Relaxed surfaces of Sr4U2O9 (P21/c)

Miller indices refer to the conventional cell with roughly a = 8.7 Å, b = 6.2 Å, c = 20.1 Å, beta = 115.5°. A slab's termination, or an adsorbate's site, needn't be the most stable one. Unless it was free, the lattice is the bulk crystal's, which may come from another functional.

A (10-1) slab with O2H added as an adsorbate (1 H, 38 O, 16 Sr and 8 U atoms, net moment 3 μB), relaxed in r2SCAN+U with the first 20 atoms held:
63
Lattice="6.2044 0 0 0 18.0718 0 0 0 24.3012" pbc="T T F"
O 2.669 14.288 6.658
Sr 3.545 6.081 7.021
O 5.916 6.78 6.953
O 2.838 8.373 6.982
Sr 0.422 9.002 6.95
Sr 3.397 12.208 7.05
O 5.861 12.448 6.956
Sr 0.447 14.735 7.008
O 1.859 10.693 8.325
O 4.926 4.473 8.433
O 1.906 5.046 8.37
O 4.975 10.059 8.428
O 5.33 16.177 8.554
O 1.713 17.103 8.581
Sr 3.163 15.161 8.809
Sr 3.037 2.976 8.863
U 0.075 5.99 8.864
U 6.189 11.891 8.95
U 6.182 18.026 8.926
U 3.128 8.988 8.952
O 1.118 13.621 9.291
O 4.522 1.065 9.44
O 4.291 7.237 9.397
O 1.23 7.918 9.359
O 4.373 12.94 9.351
O 1.125 1.61 9.508
O 0.316 5.397 10.88
Sr 2.804 0.029 10.965
Sr 5.881 2.889 11.032
O 3.365 9.666 10.978
O 0.286 11.314 10.951
Sr 5.885 14.886 10.978
Sr 2.83 5.918 11.079
Sr 2.776 12.24 11.109
O 0.204 17.378 11.088
O 3.383 3.563 11.219
Sr 5.992 8.949 11.169
O 3.394 15.707 11.177
O 4.287 7.452 12.599
O 1.556 7.859 12.623
O 4.358 13.468 12.599
O 1.456 13.882 12.586
O 4.381 1.116 12.7
O 1.184 1.704 12.753
U 3.133 9.015 13.092
U 3.102 15.086 13.135
U 0.016 17.957 13.137
Sr 6.19 5.908 13.214
U 3.171 2.928 13.253
Sr 6.157 12.091 13.296
O 4.791 9.982 13.444
O 2.026 10.567 13.398
O 1.986 16.962 13.408
O 4.864 16.342 13.537
O 5.023 3.914 13.684
O 1.868 4.513 13.687
Sr 0.429 2.774 15.039
O 5.948 0.482 15.072
O 2.844 2.137 15.144
Sr 3.51 17.873 15.16
O 2.804 15.36 15.492
O 3.849 14.342 15.707
H 3.328 13.647 16.124

A (10-1) slab with O2H added as an adsorbate (1 H, 38 O, 16 Sr and 8 U atoms, net moment 3 μB), relaxed in r2SCAN+U with the first 20 atoms held:
63
Lattice="6.2044 0 0 0 18.0718 0 0 0 24.3012" pbc="T T F"
O 2.669 14.288 6.658
Sr 3.545 6.081 7.021
O 5.916 6.78 6.953
O 2.838 8.373 6.982
Sr 0.422 9.002 6.95
Sr 3.397 12.208 7.05
O 5.861 12.448 6.956
Sr 0.447 14.735 7.008
O 1.859 10.693 8.325
O 4.926 4.473 8.433
O 1.906 5.046 8.37
O 4.975 10.059 8.428
O 5.33 16.177 8.554
O 1.713 17.103 8.581
Sr 3.163 15.161 8.809
Sr 3.037 2.976 8.863
U 0.075 5.99 8.864
U 6.189 11.891 8.95
U 6.182 18.026 8.926
U 3.128 8.988 8.952
O 1.222 7.91 9.349
O 1.122 13.649 9.27
O 4.525 1.052 9.447
O 4.279 7.214 9.36
O 4.391 12.986 9.394
O 1.128 1.587 9.538
Sr 2.788 0.081 10.943
O 0.32 5.353 10.872
O 3.357 9.654 10.946
O 0.28 11.395 10.947
Sr 5.888 14.831 10.9
Sr 5.893 2.941 11.032
Sr 2.839 5.991 11.11
O 0.198 17.337 11.111
O 3.371 3.517 11.241
Sr 2.791 12.121 11.156
O 3.422 15.753 11.204
Sr 6.006 8.943 11.26
O 4.331 7.397 12.569
O 1.531 7.792 12.605
O 4.338 13.549 12.615
O 1.522 13.976 12.595
O 4.362 1.023 12.741
O 1.174 1.631 12.749
U 3.138 9.025 13.116
U 3.119 15.105 13.117
U 6.203 17.931 13.122
Sr 6.183 5.949 13.206
U 3.17 2.912 13.261
O 2.045 10.725 13.32
Sr 6.185 11.99 13.324
O 4.879 10.025 13.389
O 2.004 16.891 13.406
O 4.799 16.262 13.592
O 5.02 3.86 13.677
O 1.833 4.423 13.729
Sr 0.425 2.764 15.038
O 5.959 0.419 15.052
O 2.838 2.097 15.16
Sr 3.498 17.885 15.164
O 2.716 15.301 15.41
O 3.681 14.213 15.575
H 3.098 13.486 15.835

A (10-1) slab with O2H added as an adsorbate (1 H, 38 O, 16 Sr and 8 U atoms, net moment 3 μB), relaxed in r2SCAN+U with the first 20 atoms held:
63
Lattice="6.2044 0 0 0 18.0718 0 0 0 24.3012" pbc="T T F"
O 2.669 14.288 6.658
Sr 3.545 6.081 7.021
O 5.916 6.78 6.953
O 2.838 8.373 6.982
Sr 0.422 9.002 6.95
Sr 3.397 12.208 7.05
O 5.861 12.448 6.956
Sr 0.447 14.735 7.008
O 1.859 10.693 8.325
O 4.926 4.473 8.433
O 1.906 5.046 8.37
O 4.975 10.059 8.428
O 5.33 16.177 8.554
O 1.713 17.103 8.581
Sr 3.163 15.161 8.809
Sr 3.037 2.976 8.863
U 0.075 5.99 8.864
U 6.189 11.891 8.95
U 6.182 18.026 8.926
U 3.128 8.988 8.952
O 1.221 7.909 9.348
O 1.123 13.652 9.266
O 4.525 1.05 9.45
O 4.277 7.209 9.355
O 4.39 12.988 9.394
O 1.128 1.586 9.541
Sr 2.787 0.088 10.942
O 0.32 5.348 10.871
O 3.358 9.645 10.941
O 0.271 11.41 10.947
Sr 5.889 14.819 10.899
Sr 5.897 2.947 11.032
Sr 2.838 5.993 11.103
O 0.2 17.336 11.116
O 3.371 3.507 11.235
Sr 2.788 12.108 11.159
O 3.434 15.767 11.223
Sr 6.015 8.955 11.266
O 4.335 7.394 12.563
O 1.535 7.779 12.594
O 4.333 13.547 12.612
O 1.514 13.976 12.596
O 4.346 1.003 12.769
O 1.178 1.628 12.755
U 3.137 9.016 13.112
U 3.118 15.094 13.122
U 0.003 17.929 13.125
Sr 6.185 5.956 13.202
U 3.17 2.921 13.257
O 2.023 10.7 13.273
O 4.873 10.026 13.368
Sr 6.184 11.983 13.353
O 1.997 16.869 13.428
O 4.838 16.238 13.626
O 5.031 3.855 13.655
O 1.837 4.432 13.713
Sr 0.426 2.773 15.037
O 5.975 0.417 15.057
Sr 3.488 17.923 15.148
O 2.84 2.132 15.164
H 4.845 15.066 15.293
O 2.956 15.32 15.433
O 4.129 14.462 15.583

A (10-1) slab with O2H added as an adsorbate (1 H, 38 O, 16 Sr and 8 U atoms, net moment 3 μB), relaxed in r2SCAN+U with the first 20 atoms held:
63
Lattice="6.2044 0 0 0 18.0718 0 0 0 24.3012" pbc="T T F"
O 2.669 14.288 6.658
Sr 3.545 6.081 7.021
O 5.916 6.78 6.953
O 2.838 8.373 6.982
Sr 0.422 9.002 6.95
Sr 3.397 12.208 7.05
O 5.861 12.448 6.956
Sr 0.447 14.735 7.008
O 1.859 10.693 8.325
O 4.926 4.473 8.433
O 1.906 5.046 8.37
O 4.975 10.059 8.428
O 5.33 16.177 8.554
O 1.713 17.103 8.581
Sr 3.163 15.161 8.809
Sr 3.037 2.976 8.863
U 0.075 5.99 8.864
U 6.189 11.891 8.95
U 6.182 18.026 8.926
U 3.128 8.988 8.952
O 4.288 7.204 9.349
O 1.111 13.649 9.262
O 1.235 7.879 9.371
O 4.376 12.96 9.373
O 4.537 1.091 9.47
O 1.141 1.599 9.521
Sr 2.804 0.012 10.94
O 0.32 5.314 10.875
O 3.359 9.63 10.945
O 0.282 11.376 10.941
Sr 5.887 2.914 10.97
Sr 5.884 14.82 10.953
Sr 2.818 6.059 11.072
O 0.198 17.393 11.106
Sr 2.793 12.157 11.175
O 3.409 15.753 11.184
O 3.346 3.556 11.312
Sr 6.017 8.975 11.277
O 4.332 7.375 12.562
O 1.528 7.759 12.601
O 4.374 13.52 12.61
O 1.47 13.932 12.588
O 4.326 1.19 12.724
O 1.201 1.758 12.761
U 3.14 9.018 13.122
U 3.103 15.083 13.122
U 0.029 17.958 13.134
U 3.146 2.91 13.246
Sr 6.168 5.966 13.169
O 2.027 10.671 13.325
Sr 6.179 12.026 13.327
O 4.876 10.006 13.398
O 1.98 17.021 13.407
O 4.863 16.398 13.566
O 4.947 3.882 13.712
O 1.864 4.402 13.731
Sr 0.385 2.786 15.045
O 5.95 0.506 15.065
O 2.858 2.146 15.098
Sr 3.518 17.825 15.168
O 2.757 15.406 15.501
O 3.748 14.331 15.667
H 3.181 13.619 15.99

A (10-1) slab with O2H added as an adsorbate (1 H, 38 O, 16 Sr and 8 U atoms, net moment 3 μB), relaxed in r2SCAN+U with the first 20 atoms held:
63
Lattice="6.2044 0 0 0 18.0718 0 0 0 24.3012" pbc="T T F"
O 2.669 14.288 6.658
Sr 3.545 6.081 7.021
O 5.916 6.78 6.953
O 2.838 8.373 6.982
Sr 0.422 9.002 6.95
Sr 3.397 12.208 7.05
O 5.861 12.448 6.956
Sr 0.447 14.735 7.008
O 1.859 10.693 8.325
O 4.926 4.473 8.433
O 1.906 5.046 8.37
O 4.975 10.059 8.428
O 5.33 16.177 8.554
O 1.713 17.103 8.581
Sr 3.163 15.161 8.809
Sr 3.037 2.976 8.863
U 0.075 5.99 8.864
U 6.189 11.891 8.95
U 6.182 18.026 8.926
U 3.128 8.988 8.952
O 1.122 13.621 9.274
O 4.293 7.237 9.398
O 1.23 7.916 9.358
O 4.377 12.952 9.352
O 4.526 1.067 9.456
O 1.128 1.605 9.518
O 0.312 5.398 10.879
O 0.284 11.318 10.946
Sr 2.797 0.039 10.973
Sr 5.887 2.895 11.037
O 3.368 9.667 10.97
Sr 5.883 14.872 10.958
Sr 2.823 5.925 11.088
Sr 2.777 12.228 11.1
O 0.195 17.375 11.1
O 3.387 3.554 11.211
Sr 5.987 8.953 11.164
O 3.41 15.734 11.193
O 1.453 13.877 12.502
O 4.282 7.453 12.595
O 1.553 7.869 12.616
O 4.356 13.476 12.603
O 4.351 1.099 12.756
O 1.179 1.694 12.77
U 3.134 9.023 13.089
U 3.087 15.064 13.132
U 3.166 2.952 13.243
Sr 6.182 5.933 13.209
U 0.004 17.939 13.155
Sr 6.18 12.095 13.312
O 4.797 9.988 13.419
O 2.03 10.578 13.365
O 1.946 16.939 13.459
O 1.876 4.546 13.636
O 4.842 16.343 13.638
O 5.029 3.921 13.66
Sr 0.421 2.786 15.027
O 5.972 0.484 15.095
Sr 3.498 17.97 15.123
O 2.842 2.21 15.154
O 2.863 14.412 15.336
O 2.586 15.649 16.079
H 1.621 15.654 16.067

A (10-1) slab with O2H added as an adsorbate (1 H, 38 O, 16 Sr and 8 U atoms, net moment 3 μB), relaxed in r2SCAN+U with the first 20 atoms held:
63
Lattice="6.2044 0 0 0 18.0718 0 0 0 24.3012" pbc="T T F"
O 2.669 14.288 6.658
Sr 3.545 6.081 7.021
O 5.916 6.78 6.953
O 2.838 8.373 6.982
Sr 0.422 9.002 6.95
Sr 3.397 12.208 7.05
O 5.861 12.448 6.956
Sr 0.447 14.735 7.008
O 1.859 10.693 8.325
O 4.926 4.473 8.433
O 1.906 5.046 8.37
O 4.975 10.059 8.428
O 5.33 16.177 8.554
O 1.713 17.103 8.581
Sr 3.163 15.161 8.809
Sr 3.037 2.976 8.863
U 0.075 5.99 8.864
U 6.189 11.891 8.95
U 6.182 18.026 8.926
U 3.128 8.988 8.952
O 4.374 12.94 9.349
O 1.119 13.619 9.296
O 4.525 1.069 9.448
O 4.294 7.24 9.401
O 1.231 7.917 9.356
O 1.128 1.608 9.512
O 0.312 5.4 10.88
O 0.287 11.306 10.949
Sr 2.805 0.028 10.968
Sr 5.88 2.887 11.031
O 3.363 9.673 10.977
Sr 5.883 14.886 10.986
Sr 2.825 5.917 11.086
Sr 2.773 12.244 11.105
O 0.2 17.38 11.087
O 3.387 3.561 11.22
Sr 5.978 8.938 11.158
O 3.384 15.703 11.176
O 4.276 7.447 12.595
O 1.545 7.866 12.618
O 4.359 13.467 12.594
O 1.454 13.879 12.593
O 4.374 1.112 12.711
O 1.179 1.707 12.756
U 3.126 9.015 13.092
U 3.099 15.082 13.135
U 0.015 17.955 13.137
Sr 6.182 5.912 13.215
U 3.169 2.931 13.253
Sr 6.152 12.075 13.29
O 4.788 9.972 13.449
O 2.028 10.57 13.414
O 1.983 16.968 13.402
O 4.862 16.334 13.532
O 5.021 3.915 13.689
O 1.87 4.522 13.671
Sr 0.425 2.77 15.037
O 5.948 0.476 15.073
O 2.839 2.147 15.146
Sr 3.505 17.881 15.151
O 2.777 15.377 15.487
O 3.768 14.309 15.695
H 3.2 13.622 16.065

A (10-1) slab (36 O, 16 Sr and 8 U atoms, net moment 4 μB), relaxed in r2SCAN+U with the first 20 atoms held:
60
Lattice="6.2044 0 0 0 18.0718 0 0 0 24.3012" pbc="T T F"
O 2.669 14.288 6.658
Sr 3.545 6.081 7.021
O 5.916 6.78 6.953
O 2.838 8.373 6.982
Sr 0.422 9.002 6.95
Sr 3.397 12.208 7.05
O 5.861 12.448 6.956
Sr 0.447 14.735 7.008
O 1.859 10.693 8.325
O 4.926 4.473 8.433
O 1.906 5.046 8.37
O 4.975 10.059 8.428
O 5.33 16.177 8.554
O 1.713 17.103 8.581
Sr 3.163 15.161 8.809
Sr 3.037 2.976 8.863
U 0.075 5.99 8.864
U 6.189 11.891 8.95
U 6.182 18.026 8.926
U 3.128 8.988 8.952
O 1.229 7.899 9.349
O 1.124 13.645 9.261
O 4.285 7.218 9.365
O 4.393 12.989 9.392
O 4.53 1.054 9.455
O 1.124 1.59 9.543
Sr 2.779 0.118 10.947
O 0.312 5.354 10.87
O 3.364 9.655 10.941
O 0.29 11.352 10.928
Sr 5.891 14.829 10.895
Sr 5.905 2.941 11.051
Sr 2.822 5.995 11.105
Sr 2.796 12.125 11.146
O 3.365 3.499 11.219
Sr 5.983 8.923 11.225
O 3.438 15.843 11.214
O 0.213 17.34 11.162
O 1.49 13.938 12.512
O 4.302 7.385 12.553
O 1.515 7.819 12.593
O 4.368 13.541 12.608
O 4.318 1.019 12.828
O 1.18 1.601 12.807
U 3.139 9.03 13.112
U 3.096 15.081 13.078
U 3.16 2.962 13.244
Sr 6.169 5.995 13.191
U 6.188 17.888 13.196
O 2.084 10.746 13.333
Sr 6.197 11.965 13.267
O 4.905 9.983 13.389
O 5.027 3.891 13.618
O 1.827 4.478 13.65
O 1.896 16.808 13.678
O 4.749 16.29 13.798
Sr 0.408 2.808 15.005
Sr 3.462 0.009 15.087
O 5.953 0.474 15.111
O 2.844 2.259 15.191
